Relaxed structures: CaMg5As4

Films of CaMg5As4 with (11-20) faces were cut to different thicknesses. Each has the bulk's composition, and bare surfaces. The in-plane lattice was held at the bulk's, and all atoms relaxed.

CaMg5As4 (P-3m1), relaxed in r2SCAN+D4:
{"group": "P-3m1", "cell": {"a": 4.291, "c": 13.79}, "sites": [["As", "2d", "1/3", "2/3", 0.3876], ["As", "2d", "1/3", "2/3", 0.8705], ["Ca", "1a", 0, 0, 0], ["Mg", "1b", 0, 0, 0.5], ["Mg", "2d", "1/3", "2/3", 0.1895], ["Mg", "2d", "1/3", "2/3", 0.6725]]}

The (11-20) surface of CaMg5As4 (P-3m1), 4.3 Å film, relaxed in HSE06:
20
Lattice="13.8353 0 0 0 7.4662 0 0 0 15.1487" pbc="T T F"
As 1.821 1.301 6.397
As 8.517 1.389 6.445
As 5.318 6.077 6.445
As 12.015 6.165 6.397
Mg 4.476 1.145 6.552
Mg 9.359 6.322 6.552
Mg 11.128 1.146 6.702
Mg 2.708 6.321 6.702
Ca 0 3.733 6.873
Mg 6.918 3.733 7.142
Mg 6.918 0 8.007
Ca 0 0 8.276
Mg 2.708 2.588 8.446
Mg 11.128 4.879 8.446
Mg 9.359 2.588 8.597
Mg 4.476 4.878 8.597
As 5.318 2.344 8.704
As 8.517 5.123 8.704
As 12.015 2.432 8.752
As 1.821 5.035 8.752

The (11-20) surface of CaMg5As4 (P-3m1), 4.3 Å film, relaxed in PBEsol:
20
Lattice="13.7101 0 0 0 7.4455 0 0 0 15.1487" pbc="T T F"
As 1.783 1.306 6.398
As 8.425 1.392 6.428
As 5.285 6.053 6.428
As 11.927 6.14 6.398
Mg 4.446 1.15 6.549
Mg 9.264 6.295 6.549
Mg 11.042 1.151 6.683
Mg 2.668 6.294 6.683
Ca 0 3.723 6.88
Mg 6.855 3.723 7.115
Mg 6.855 0 8.033
Ca 0 0 8.269
Mg 2.668 2.572 8.466
Mg 11.042 4.874 8.466
Mg 9.264 2.573 8.6
Mg 4.446 4.873 8.6
As 5.285 2.33 8.721
As 8.425 5.115 8.721
As 11.927 2.417 8.751
As 1.783 5.028 8.751

The (11-20) surface of CaMg5As4 (P-3m1), 4.3 Å film, relaxed in r2SCAN:
20
Lattice="13.8492 0 0 0 7.4564 0 0 0 15.1487" pbc="T T F"
As 1.822 1.296 6.41
As 12.027 6.16 6.41
Mg 4.475 1.139 6.549
As 8.532 1.39 6.454
As 5.317 6.066 6.454
Mg 9.375 6.318 6.549
Mg 11.139 1.149 6.695
Mg 2.71 6.308 6.695
Ca 0 3.728 6.874
Mg 6.925 3.728 7.145
Mg 6.925 0 8.004
Ca 0 0 8.275
Mg 2.71 2.579 8.453
Mg 11.139 4.877 8.453
Mg 9.375 2.59 8.6
Mg 4.475 4.867 8.6
As 5.317 2.338 8.695
As 12.027 2.432 8.739
As 1.822 5.024 8.739
As 8.532 5.118 8.695

The (11-20) surface of CaMg5As4 (P-3m1), 4.3 Å film, relaxed in r2SCAN+D4:
20
Lattice="13.7905 0 0 0 7.4325 0 0 0 15.1487" pbc="T T F"
As 1.816 1.293 6.405
As 8.489 1.395 6.448
As 5.301 6.037 6.448
As 11.975 6.139 6.405
Mg 4.465 1.135 6.543
Mg 9.326 6.297 6.543
Mg 11.092 1.151 6.691
Mg 2.699 6.281 6.691
Ca 0 3.716 6.87
Mg 6.895 3.716 7.135
Mg 6.895 0 8.014
Ca 0 0 8.279
Mg 2.699 2.565 8.458
Mg 11.092 4.868 8.458
Mg 9.326 2.581 8.605
Mg 4.465 4.852 8.605
As 5.301 2.321 8.701
As 11.975 2.423 8.744
As 1.816 5.01 8.744
As 8.489 5.111 8.701

The (11-20) surface of CaMg5As4 (P-3m1), 6.4 Å film, relaxed in HSE06:
30
Lattice="13.8353 0 0 0 7.4662 0 0 0 17.2975" pbc="T T F"
As 1.927 1.327 6.335
As 11.908 6.139 6.335
As 8.463 1.422 6.405
As 5.373 6.044 6.405
Mg 4.589 1.075 6.503
Mg 9.246 6.391 6.503
Mg 11.096 1.101 6.616
Mg 2.74 6.366 6.616
Ca 0 3.733 6.659
Mg 6.918 3.733 6.947
Ca 0 0 8.649
Mg 6.918 0 8.649
Mg 2.61 2.348 8.649
As 5.305 2.442 8.649
Mg 9.295 2.454 8.649
As 12.07 2.514 8.649
As 1.765 4.952 8.649
Mg 4.54 5.012 8.649
As 8.53 5.024 8.649
Mg 11.226 5.118 8.649
Mg 6.918 3.733 10.35
Ca 0 3.733 10.638
Mg 11.096 1.101 10.681
Mg 2.74 6.366 10.681
Mg 4.589 1.075 10.795
Mg 9.246 6.391 10.795
As 8.463 1.422 10.892
As 5.373 6.044 10.892
As 1.927 1.327 10.963
As 11.908 6.139 10.963

The (11-20) surface of CaMg5As4 (P-3m1), 6.4 Å film, relaxed in PBEsol:
30
Lattice="13.7101 0 0 0 7.4455 0 0 0 17.2975" pbc="T T F"
As 1.88 1.332 6.335
As 11.83 6.114 6.335
As 8.363 1.409 6.4
As 5.347 6.037 6.4
Mg 4.556 1.094 6.484
Mg 9.154 6.352 6.484
Mg 11.006 1.097 6.608
Mg 2.704 6.348 6.608
Ca 0 3.723 6.672
Mg 6.855 3.723 6.928
Ca 0 0 8.649
Mg 6.855 0 8.649
Mg 2.573 2.341 8.649
As 5.26 2.434 8.649
Mg 9.205 2.44 8.649
As 11.979 2.501 8.649
As 1.731 4.944 8.649
Mg 4.505 5.006 8.649
As 8.451 5.011 8.649
Mg 11.138 5.104 8.649
Mg 6.855 3.723 10.37
Ca 0 3.723 10.625
Mg 11.006 1.097 10.69
Mg 2.704 6.348 10.69
Mg 4.556 1.094 10.813
Mg 9.154 6.352 10.813
As 8.363 1.409 10.897
As 5.347 6.037 10.897
As 1.88 1.332 10.962
As 11.83 6.114 10.962

The (11-20) surface of CaMg5As4 (P-3m1), 6.4 Å film, relaxed in r2SCAN:
30
Lattice="13.8492 0 0 0 7.4564 0 0 0 17.2975" pbc="T T F"
As 1.923 1.322 6.35
As 8.482 1.423 6.416
As 5.368 6.034 6.416
As 11.926 6.134 6.35
Mg 4.584 1.073 6.504
Mg 9.265 6.383 6.504
Mg 11.112 1.105 6.612
Mg 2.738 6.351 6.612
Ca 0 3.728 6.661
Mg 6.925 3.728 6.948
Ca 0 0 8.649
Mg 6.925 0 8.649
Mg 2.615 2.353 8.649
As 5.309 2.434 8.649
Mg 9.317 2.462 8.649
As 12.083 2.51 8.649
As 1.766 4.946 8.649
Mg 4.533 4.994 8.649
As 8.54 5.022 8.649
Mg 11.234 5.103 8.649
Mg 6.925 3.728 10.349
Ca 0 3.728 10.636
Mg 11.112 1.105 10.686
Mg 2.738 6.351 10.686
Mg 4.584 1.073 10.793
Mg 9.265 6.383 10.793
As 1.923 1.322 10.947
As 8.482 1.423 10.882
As 5.368 6.034 10.882
As 11.926 6.134 10.947

The (11-20) surface of CaMg5As4 (P-3m1), 6.4 Å film, relaxed in r2SCAN+D4:
30
Lattice="13.7905 0 0 0 7.4325 0 0 0 17.2975" pbc="T T F"
As 1.913 1.32 6.35
As 8.44 1.423 6.415
As 5.351 6.01 6.415
As 11.878 6.113 6.35
Mg 4.573 1.072 6.499
Mg 9.218 6.36 6.499
Mg 11.066 1.105 6.608
Mg 2.725 6.328 6.608
Ca 0 3.716 6.659
Mg 6.895 3.716 6.946
Ca 0 0 8.649
Mg 6.895 0 8.649
Mg 2.604 2.343 8.649
As 5.288 2.421 8.649
Mg 9.275 2.456 8.649
As 12.031 2.501 8.649
As 1.759 4.931 8.649
Mg 4.515 4.977 8.649
As 8.502 5.011 8.649
Mg 11.186 5.089 8.649
Mg 6.895 3.716 10.352
Ca 0 3.716 10.639
Mg 11.066 1.105 10.689
Mg 2.725 6.328 10.689
Mg 4.573 1.072 10.798
Mg 9.218 6.36 10.798
As 1.913 1.32 10.947
As 8.44 1.423 10.882
As 5.351 6.01 10.882
As 11.878 6.113 10.947

The (11-20) surface of CaMg5As4 (P-3m1), 8.6 Å film, relaxed in HSE06:
40
Lattice="13.8353 0 0 0 7.4662 0 0 0 19.4462" pbc="T T F"
As 1.86 1.293 6.331
As 11.975 6.173 6.331
Mg 4.506 1.116 6.495
As 8.468 1.39 6.461
As 5.367 6.076 6.461
Mg 9.329 6.35 6.495
Mg 11.099 1.121 6.656
Ca 0 3.733 6.682
Mg 2.737 6.345 6.656
Mg 6.918 3.733 7.007
Mg 6.918 0 8.34
Ca 0 0 8.48
Mg 2.596 2.419 8.567
As 5.312 2.414 8.612
As 12.067 2.518 8.631
As 1.769 4.948 8.631
Mg 11.239 5.047 8.567
As 8.523 5.052 8.612
Mg 9.309 2.527 8.654
Mg 4.526 4.94 8.654
As 1.769 1.215 10.815
Mg 4.526 1.206 10.792
As 8.523 1.319 10.834
As 5.312 6.147 10.834
Mg 9.309 6.26 10.792
As 12.067 6.252 10.815
Mg 11.239 1.314 10.879
Mg 2.596 6.152 10.879
Ca 0 3.733 10.966
Mg 6.918 3.733 11.106
Mg 6.918 0 12.439
Ca 0 0 12.764
Mg 2.737 2.612 12.79
Mg 11.099 4.854 12.79
As 5.367 2.343 12.985
Mg 9.329 2.617 12.951
Mg 4.506 4.85 12.951
As 8.468 5.123 12.985
As 11.975 2.44 13.115
As 1.86 5.026 13.115

The (11-20) surface of CaMg5As4 (P-3m1), 8.6 Å film, relaxed in PBEsol:
40
Lattice="13.7101 0 0 0 7.4455 0 0 0 19.4462" pbc="T T F"
As 1.836 1.305 6.347
As 11.874 6.141 6.347
Mg 4.498 1.13 6.516
As 8.36 1.376 6.468
As 5.351 6.069 6.468
Mg 9.212 6.315 6.516
Mg 11.003 1.116 6.641
Mg 2.707 6.33 6.641
Ca 0 3.723 6.691
Mg 6.855 3.723 6.986
Ca 0 0 8.484
Mg 6.855 0 8.45
Mg 2.561 2.421 8.586
As 5.281 2.426 8.65
Mg 9.242 2.513 8.641
As 11.992 2.501 8.629
As 1.718 4.944 8.629
Mg 4.468 4.932 8.641
As 8.43 5.019 8.65
Mg 11.149 5.025 8.586
As 1.718 1.221 10.817
Mg 4.468 1.209 10.805
As 8.43 1.296 10.796
As 5.281 6.149 10.796
Mg 9.242 6.236 10.805
As 11.992 6.224 10.817
Mg 11.149 1.302 10.86
Mg 2.561 6.144 10.86
Ca 0 3.723 10.962
Mg 6.855 3.723 10.996
Mg 6.855 0 12.461
Ca 0 0 12.755
Mg 2.707 2.607 12.805
Mg 11.003 4.838 12.805
Mg 9.212 2.592 12.93
Mg 4.498 4.853 12.93
As 5.351 2.346 12.978
As 8.36 5.099 12.978
As 11.874 2.418 13.099
As 1.836 5.028 13.099

The (11-20) surface of CaMg5As4 (P-3m1), 8.6 Å film, relaxed in r2SCAN:
40
Lattice="13.8492 0 0 0 7.4564 0 0 0 19.4462" pbc="T T F"
As 1.859 1.289 6.35
As 11.991 6.167 6.35
Mg 4.502 1.114 6.5
As 8.487 1.388 6.473
As 5.362 6.068 6.473
Mg 9.347 6.343 6.5
Mg 11.115 1.126 6.649
Mg 2.734 6.33 6.649
Ca 0 3.728 6.686
Mg 6.925 3.728 7.018
Mg 6.925 0 8.338
Ca 0 0 8.483
Mg 2.597 2.42 8.574
As 5.308 2.41 8.613
As 12.079 2.514 8.631
As 1.77 4.943 8.631
As 8.541 5.046 8.613
Mg 11.252 5.036 8.574
Mg 9.327 2.526 8.658
Mg 4.522 4.931 8.658
As 1.77 1.214 10.815
Mg 4.522 1.202 10.789
As 8.541 1.318 10.833
As 5.308 6.139 10.833
As 12.079 6.242 10.815
Mg 9.327 6.254 10.789
Mg 11.252 1.308 10.872
Mg 2.597 6.148 10.872
Ca 0 3.728 10.964
Mg 6.925 3.728 11.108
Mg 6.925 0 12.429
Ca 0 0 12.76
Mg 2.734 2.602 12.797
Mg 11.115 4.854 12.797
Mg 9.347 2.614 12.947
Mg 4.502 4.842 12.947
As 5.362 2.34 12.974
As 8.487 5.117 12.974
As 11.991 2.439 13.096
As 1.859 5.018 13.096

The (11-20) surface of CaMg5As4 (P-3m1), 8.6 Å film, relaxed in r2SCAN+D4:
40
Lattice="13.7905 0 0 0 7.4325 0 0 0 19.4462" pbc="T T F"
As 1.858 1.29 6.354
As 11.932 6.143 6.354
Mg 4.502 1.112 6.508
As 8.438 1.387 6.478
As 5.353 6.046 6.478
Mg 9.288 6.32 6.508
Mg 11.063 1.124 6.647
Mg 2.728 6.309 6.647
Ca 0 3.716 6.684
Mg 6.895 3.716 7.015
Mg 6.895 0 8.383
Ca 0 0 8.484
Mg 2.586 2.413 8.58
As 5.291 2.406 8.628
As 12.032 2.503 8.631
As 1.758 4.93 8.631
As 8.5 5.026 8.628
Mg 11.205 5.02 8.58
Mg 9.29 2.517 8.656
Mg 4.5 4.915 8.656
As 1.758 1.213 10.815
Mg 4.5 1.199 10.79
As 8.5 1.31 10.818
As 5.291 6.123 10.818
Mg 9.29 6.233 10.79
As 12.032 6.219 10.815
Mg 11.205 1.303 10.866
Mg 2.586 6.129 10.866
Ca 0 3.716 10.962
Mg 6.895 3.716 11.063
Mg 6.895 0 12.431
Ca 0 0 12.762
Mg 2.728 2.592 12.799
Mg 11.063 4.84 12.799
Mg 9.288 2.604 12.939
Mg 4.502 4.829 12.939
As 5.353 2.33 12.968
As 8.438 5.103 12.968
As 11.932 2.426 13.093
As 1.858 5.006 13.093
